Relaxed structures: F-43m ZnS(110) on Ia-3 Dy2O3(110)

4 cells of ZnS(110) on 1 of Dy2O3(110), with [1-1-1] along [1-1-1]; the film is strained by −1.6% and −1.6% in the plane and +1.4% along its normal. The learned potential PET-MAD placed the film on the substrate, for up to three pairs of terminations. DFT then relaxed up to 6 Å on each side of the interface, with the rest of the substrate held and the rest of the film rigid, and the same atoms of each slab alone.

The interface (40 Dy, 60 O, 40 S and 40 Zn atoms), relaxed in r2SCAN+rVV10:
180
Lattice="9.1537 0 0 -3.0512 8.6302 0 0 0 50.4" pbc="T T F"
O 0.855 4.252 6.947
O 3.824 2.335 7.009
Dy 4.31 0.214 7.134
O 6.643 5.915 7.165
O 2.444 6.97 7.205
Dy 1.538 2.22 7.314
Dy 4.603 6.518 7.343
O -0.663 1.954 7.517
Dy -1.241 4.162 7.492
O 2.265 0.017 7.556
Dy 1.72 5.336 8.659
O 4.033 5.219 8.936
O 5.244 7.819 8.896
O 5.243 0.812 8.958
Dy 4.401 2.991 9.048
Dy -1.712 7.254 8.972
O 2.08 3.1 9.233
O 6.592 3.377 9.193
O -0.466 5.39 9.194
Dy 7.465 1.255 9.298
O -0.734 8.53 10.609
O 2.052 6.427 10.684
Dy 4.372 6.618 10.728
O -0.462 2.306 10.873
Dy -1.512 4.323 10.948
Dy 4.572 0 10.96
O 6.577 6.33 11.012
Dy 1.731 2.022 11.176
O 4.048 2.21 11.176
O 6.841 0.073 11.271
O 6.577 3.229 12.649
Dy -1.329 7.412 12.573
O -0.475 5.248 12.737
O 4.048 5.572 12.659
Dy 7.825 1.357 12.814
Dy 1.722 5.672 12.814
O 2.054 3.459 12.89
O 0.852 0.805 12.979
O 0.852 7.831 12.968
Dy 4.38 3.375 13.055
Dy 7.432 4.454 14.441
O 3.904 8.624 14.363
O -2.324 6.708 14.451
O 3.779 1.839 14.594
Dy 1.526 2.158 14.682
Dy 4.577 6.473 14.682
O -0.727 2.476 14.771
O 2.324 6.237 14.914
Dy 1.722 8.491 14.923
O 5.25 4.321 15.002
Dy 7.825 0.94 16.31
O 2.199 3.51 16.386
O -0.852 5.114 16.396
O 0.997 0.856 16.474
Dy 4.38 2.958 16.551
Dy -1.722 7.273 16.551
O 0.475 7.698 16.627
O 5.628 1.086 16.716
O 5.106 7.374 16.705
Dy 1.329 5.533 16.792
O 5.375 4.233 18.1
O 8.157 2.112 18.188
Dy 1.329 2.297 18.178
O 2.577 6.612 18.331
Dy 4.577 0 18.419
Dy -1.526 4.315 18.419
O 3.526 2.018 18.508
O 0.727 4.397 18.739
Dy 4.774 6.334 18.66
O -2.054 6.518 18.651
O 1.01 1.254 20.136
Dy 4.766 3.095 20.08
O 0.461 7.56 20.141
O 5.616 0.923 20.25
Dy 7.818 1.341 20.255
Dy 1.718 5.675 20.285
O 5.104 7.776 20.338
O 6.972 3.511 20.414
O 3.89 5.135 20.425
Dy -1.747 7.697 20.509
O 3.729 2.327 21.922
O 0.849 4.291 21.865
Dy 4.331 0.131 21.953
O 6.796 6.184 22.088
Dy 1.512 2.14 22.188
Dy 4.508 6.462 22.172
O 2.273 6.822 22.239
O 8.463 1.76 22.368
Dy -1.376 4.175 22.364
O -0.904 8.584 22.523
O 6.433 3.081 23.535
O 3.84 4.963 23.473
Dy 1.704 5.216 23.751
Dy 4.348 2.994 24.012
Dy -1.775 7.246 23.965
O 5.116 0.745 24.075
Dy 7.291 1.159 24.076
O 5.199 7.676 24.135
O 2.023 3.033 24.233
O -0.6 5.407 24.266
Zn 4.638 6.712 25.832
Zn 4.6 0.111 25.877
Zn -1.318 4.588 25.935
S 2.319 0.174 25.997
Zn 1.601 2.362 26.002
S 2.365 6.635 26.022
S -0.673 2.389 26.113
S 5.53 4.616 26.064
S 5.401 1.301 27.793
S 5.422 7.777 27.843
S 2.433 3.46 27.88
Zn 4.759 3.541 27.935
S -0.625 5.638 27.912
Zn 7.705 1.305 27.999
Zn 1.673 5.641 27.978
Zn -1.425 7.801 27.964
S 2.4 0.242 29.846
Zn 4.707 0.281 29.788
Zn 1.663 2.423 29.813
Zn -1.389 4.581 29.819
Zn 4.721 6.743 29.8
S -0.65 2.396 29.854
S 5.463 4.558 29.866
S 2.416 6.728 29.858
S 5.448 1.309 31.753
Zn 7.754 1.333 31.753
S 2.397 3.467 31.753
Zn 4.702 3.491 31.753
S -0.654 5.624 31.753
Zn 1.651 5.648 31.753
Zn -1.4 7.806 31.753
S 5.448 7.782 31.753
S 2.397 0.23 33.678
Zn 4.702 0.255 33.677
S -0.654 2.388 33.678
Zn 1.651 2.412 33.677
S 5.448 4.545 33.678
Zn -1.4 4.57 33.677
S 2.397 6.703 33.678
Zn 4.702 6.727 33.677
S 5.448 1.309 35.602
Zn 7.754 1.333 35.602
S 2.397 3.467 35.602
Zn 4.702 3.491 35.602
S -0.654 5.624 35.602
Zn 1.651 5.648 35.602
Zn -1.4 7.806 35.602
S 5.448 7.782 35.602
S 2.397 0.23 37.527
Zn 4.702 0.255 37.526
S -0.654 2.388 37.527
Zn 1.651 2.412 37.526
S 5.448 4.545 37.527
Zn -1.4 4.57 37.526
S 2.397 6.703 37.527
Zn 4.702 6.727 37.526
Zn 7.746 1.321 39.419
Zn 4.695 3.479 39.419
Zn 1.644 5.637 39.419
Zn -1.407 7.794 39.419
S 5.437 1.291 39.473
S 2.386 3.448 39.473
S -0.666 5.606 39.473
S 5.437 7.763 39.473
S 2.397 0.232 41.342
S -0.655 2.389 41.342
S 5.448 4.547 41.342
S 2.397 6.705 41.342
Zn 4.707 0.263 41.46
Zn 1.655 2.421 41.46
Zn -1.396 4.578 41.46
Zn 4.707 6.736 41.46
Zn 7.53 1.023 42.858
Zn 4.479 3.18 42.858
Zn 1.428 5.338 42.858
Zn -1.624 7.495 42.858
S 5.385 1.224 43.439
S 2.333 3.381 43.439
S -0.718 5.539 43.439
S 5.385 7.696 43.439

The strained slab of F-43m ZnS(110) alone (40 S and 40 Zn atoms), relaxed in r2SCAN+rVV10:
80
Lattice="9.1537 0 0 -3.0512 8.6302 0 0 0 30.72" pbc="T T F"
S 2.335 0.143 6.56
S -0.716 2.3 6.559
S 5.386 4.458 6.56
S 2.336 6.616 6.56
Zn 1.429 2.099 7.14
Zn 7.531 4.256 7.14
Zn 4.48 6.413 7.139
Zn 1.429 8.571 7.14
Zn 7.76 1.339 8.541
Zn 4.709 3.496 8.542
Zn 1.658 5.654 8.541
Zn -1.393 7.812 8.541
S 5.449 1.307 8.658
S 2.399 3.466 8.658
S -0.653 5.623 8.658
S 5.451 7.782 8.658
S 2.388 0.212 10.53
S -0.663 2.37 10.53
S 5.44 4.528 10.531
S 2.388 6.684 10.53
Zn 4.697 0.241 10.58
Zn 1.646 2.399 10.579
Zn -1.405 4.556 10.579
Zn 4.698 6.714 10.579
S 5.454 1.307 12.475
Zn 7.76 1.332 12.475
S 2.403 3.465 12.475
Zn 4.708 3.489 12.475
S -0.648 5.622 12.475
Zn 1.657 5.647 12.475
Zn -1.394 7.804 12.475
S 5.454 7.78 12.475
S 2.403 0.229 14.399
Zn 4.708 0.253 14.399
S -0.648 2.386 14.399
Zn 1.657 2.41 14.399
S 5.454 4.544 14.399
Zn -1.394 4.568 14.399
S 2.403 6.701 14.399
Zn 4.708 6.725 14.399
S 5.454 1.307 16.324
Zn 7.76 1.332 16.324
S 2.403 3.465 16.324
Zn 4.708 3.489 16.324
S -0.648 5.622 16.324
Zn 1.657 5.647 16.324
Zn -1.394 7.804 16.324
S 5.454 7.78 16.324
S 2.403 0.229 18.248
Zn 4.708 0.253 18.248
S -0.648 2.386 18.248
Zn 1.657 2.41 18.248
S 5.454 4.544 18.248
Zn -1.394 4.568 18.248
S 2.403 6.701 18.248
Zn 4.708 6.725 18.248
Zn 7.752 1.32 20.141
Zn 4.701 3.477 20.141
Zn 1.65 5.635 20.141
Zn -1.401 7.792 20.141
S 5.443 1.289 20.195
S 2.392 3.447 20.195
S -0.66 5.604 20.195
S 5.443 7.762 20.195
S 2.403 0.23 22.064
S -0.649 2.388 22.064
S 5.454 4.545 22.064
S 2.403 6.703 22.064
Zn 4.713 0.262 22.182
Zn 1.661 2.419 22.182
Zn -1.39 4.577 22.182
Zn 4.713 6.734 22.182
Zn 7.536 1.021 23.579
Zn 4.485 3.179 23.579
Zn 1.434 5.336 23.579
Zn -1.618 7.494 23.579
S 5.391 1.222 24.16
S 2.339 3.379 24.16
S -0.712 5.537 24.16
S 5.391 7.694 24.16

The interface (40 Dy, 60 O, 40 S and 40 Zn atoms), relaxed in r2SCAN+rVV10:
180
Lattice="9.1537 0 0 -3.0512 8.6302 0 0 0 50.4" pbc="T T F"
O 5.145 0.819 6.926
O 5.414 7.994 6.937
Dy 1.732 5.115 6.969
O 3.921 5.131 7.008
O -0.434 5.513 7.134
Dy 4.372 2.923 7.171
Dy -1.75 7.255 7.187
Dy 7.298 1.181 7.348
O 2.042 3.065 7.258
O 6.482 3.267 7.322
Dy 4.388 6.594 8.551
O -0.758 8.537 8.556
O 2.034 6.392 8.682
O -0.49 2.267 8.84
Dy -1.495 4.277 8.806
Dy 1.499 8.612 8.872
O 6.594 6.322 8.959
O 6.784 0.093 9.207
Dy 1.683 2.012 9.158
O 4.015 2.174 9.198
O 6.587 3.245 10.621
O 4.064 5.603 10.598
Dy -1.329 7.393 10.573
O -0.474 5.253 10.704
Dy 7.806 1.363 10.784
Dy 1.725 5.671 10.8
O 2.048 3.466 10.87
O 0.833 7.826 10.943
O 0.847 0.788 10.96
Dy 4.392 3.39 11.022
O 3.904 8.624 12.335
Dy 7.432 4.454 12.414
O -2.324 6.708 12.423
O 3.779 1.839 12.566
Dy 1.526 2.158 12.655
O -0.727 2.476 12.743
Dy 4.577 6.473 12.655
O 2.324 6.237 12.886
Dy 1.722 8.491 12.895
O 5.25 4.321 12.974
Dy 7.825 0.94 14.282
O 0.997 0.856 14.446
O 2.199 3.51 14.358
O -0.852 5.114 14.368
Dy 4.38 2.958 14.523
Dy -1.722 7.273 14.523
O 0.475 7.698 14.6
O 5.628 1.086 14.688
O 5.106 7.374 14.678
Dy 1.329 5.533 14.764
O 5.375 4.233 16.072
O 8.157 2.112 16.16
Dy 1.329 2.297 16.151
O 2.577 6.612 16.303
Dy 4.577 0 16.392
Dy -1.526 4.315 16.392
O 3.526 2.018 16.48
Dy 4.774 6.334 16.632
O -2.054 6.518 16.623
O 0.727 4.397 16.711
Dy 4.774 3.097 18.019
O 0.997 1.256 18.105
O 0.475 7.545 18.095
O 5.628 0.932 18.183
Dy 7.825 1.357 18.26
Dy 1.722 5.672 18.26
O 5.106 7.774 18.337
O 6.955 3.516 18.415
O 3.904 5.12 18.425
Dy -1.722 7.691 18.501
O 0.83 4.297 19.793
Dy 4.381 0.141 19.899
O 3.787 2.392 19.913
Dy 1.524 2.142 20.136
O 6.831 6.157 20.055
Dy 4.584 6.476 20.13
O 2.339 6.794 20.181
O 8.403 1.908 20.37
Dy -1.324 4.172 20.357
O -0.866 8.614 20.421
Dy 1.752 5.267 21.73
O 5.264 0.843 21.871
O 4.092 5.166 21.908
O 5.244 7.805 21.914
Dy 4.371 2.959 22.031
Dy -1.719 7.284 22.038
O 2.117 3.071 22.129
O 6.577 3.423 22.136
O -0.477 5.415 22.168
Dy 7.471 1.231 22.312
O 2.363 0.087 23.285
O 2.144 6.598 23.348
O -0.337 2.475 23.524
Dy 4.331 6.632 23.624
Dy -1.494 4.299 23.752
Dy 1.503 8.582 23.804
Dy 1.735 1.95 23.986
O 6.573 6.272 24.128
O 6.794 0.085 24.241
O 3.972 2.21 24.198
Zn -1.947 7.099 25.789
Zn 7.386 0.814 25.931
Zn 4.423 2.926 25.944
S 3.607 5.098 25.946
S 6.692 3.005 26.038
S 0.391 7.205 26.035
S 0.507 0.669 26.115
Zn 1.475 5.338 26.529
S 3.573 1.854 27.87
Zn 4.319 6.129 27.935
S 6.604 6.141 27.894
Zn 1.193 8.282 27.945
S 3.51 8.298 27.862
Zn 1.273 1.708 27.99
S 0.503 3.918 27.983
Zn 7.321 3.973 28.004
Zn 7.311 0.674 29.815
Zn 4.286 2.864 29.844
S 3.552 5.057 29.848
Zn -1.826 7.168 29.838
S 0.472 0.715 29.896
S 6.592 2.87 29.883
Zn 1.251 5.032 29.896
S 0.484 7.207 29.867
Zn 1.236 1.787 31.783
S 3.542 1.811 31.783
Zn 7.339 3.945 31.783
S 0.491 3.969 31.783
Zn 4.288 6.102 31.783
S 6.593 6.126 31.783
Zn 1.236 8.26 31.783
S 3.542 8.284 31.783
S 0.491 0.732 33.708
Zn 7.339 0.708 33.707
Zn 4.288 2.866 33.707
S 6.593 2.89 33.708
Zn 1.236 5.023 33.707
S 3.542 5.047 33.708
Zn -1.815 7.181 33.707
S 0.491 7.205 33.708
Zn 1.236 1.787 35.632
S 3.542 1.811 35.632
Zn 7.339 3.945 35.632
S 0.491 3.969 35.632
Zn 4.288 6.102 35.632
S 6.593 6.126 35.632
Zn 1.236 8.26 35.632
S 3.542 8.284 35.632
S 0.491 0.732 37.557
Zn 7.339 0.708 37.556
Zn 4.288 2.866 37.556
S 6.593 2.89 37.557
Zn 1.236 5.023 37.556
S 3.542 5.047 37.557
Zn -1.815 7.181 37.556
S 0.491 7.205 37.557
Zn 1.245 1.798 39.449
Zn 7.348 3.955 39.449
Zn 4.296 6.113 39.449
Zn 1.245 8.27 39.449
S 3.555 1.828 39.503
S 0.504 3.985 39.503
S 6.606 6.143 39.503
S 3.555 8.3 39.503
S 0.489 0.732 41.372
S 6.591 2.89 41.372
S 3.54 5.047 41.372
S 0.489 7.205 41.372
Zn 7.332 0.701 41.49
Zn 4.281 2.859 41.49
Zn 1.23 5.016 41.49
Zn -1.822 7.174 41.49
Zn 1.455 2.101 42.888
Zn 7.557 4.259 42.888
Zn 4.506 6.416 42.888
Zn 1.455 8.574 42.888
S 3.601 1.9 43.469
S 0.55 4.057 43.469
S 6.653 6.215 43.469
S 3.601 8.372 43.469
